Relaxed crystal structures

CoSbSe (Pmn21), relaxed in r2SCAN:
{"group": "Pmn2_1", "cell": {"a": 3.717, "b": 5.009, "c": 5.981}, "sites": [["Co", "2a", 0, 0.2343, 0], ["Sb", "2a", 0, 0.4699, 0.3668], ["Se", "2a", 0, 0.0392, 0.6338]]}

CoSbSe (P213), no spin, relaxed in r2SCAN:
{"group": "P2_13", "cell": {"a": 6.005}, "sites": [["Co", "4a", 0.9916, 0.9916, 0.9916], ["Sb", "4a", 0.6283, 0.6283, 0.6283], ["Se", "4a", 0.3749, 0.3749, 0.3749]]}

SbSeI (F-43m), relaxed in r2SCAN:
{"group": "F-43m", "cell": {"a": 12.121}, "sites": [["Sb", "16e", 0.1133, 0.1133, 0.1133], ["Se", "16e", 0.8857, 0.8857, 0.8857], ["I", "16e", 0.3817, 0.3817, 0.3817]]}

SbSeI (I41md), relaxed in r2SCAN:
{"group": "I4_1md", "cell": {"a": 8.591, "c": 11.536}, "sites": [["Sb", "8b", 0, 0.2234, 0], ["Se", "8b", 0, 0.2738, 0.2497], ["I", "8b", 0, 0.2613, 0.7326]]}

SbSeI (Pnma), relaxed in r2SCAN:
{"group": "Pnma", "cell": {"a": 12.399, "b": 4.177, "c": 8.354}, "sites": [["Sb", "4c", 0.1225, 0.25, 0.9172], ["Se", "4c", 0.913, 0.25, 0.8633], ["I", "4c", 0.1298, 0.75, 0.6336]]}

SbSeI (Pnma), relaxed in r2SCAN:
{"group": "Pnma", "cell": {"a": 10.548, "b": 4.177, "c": 9.813}, "sites": [["Sb", "4c", 0.1408, 0.25, 0.0761], ["Se", "4c", 0.0222, 0.25, 0.8408], ["I", "4c", 0.3259, 0.75, 0.9422]]}
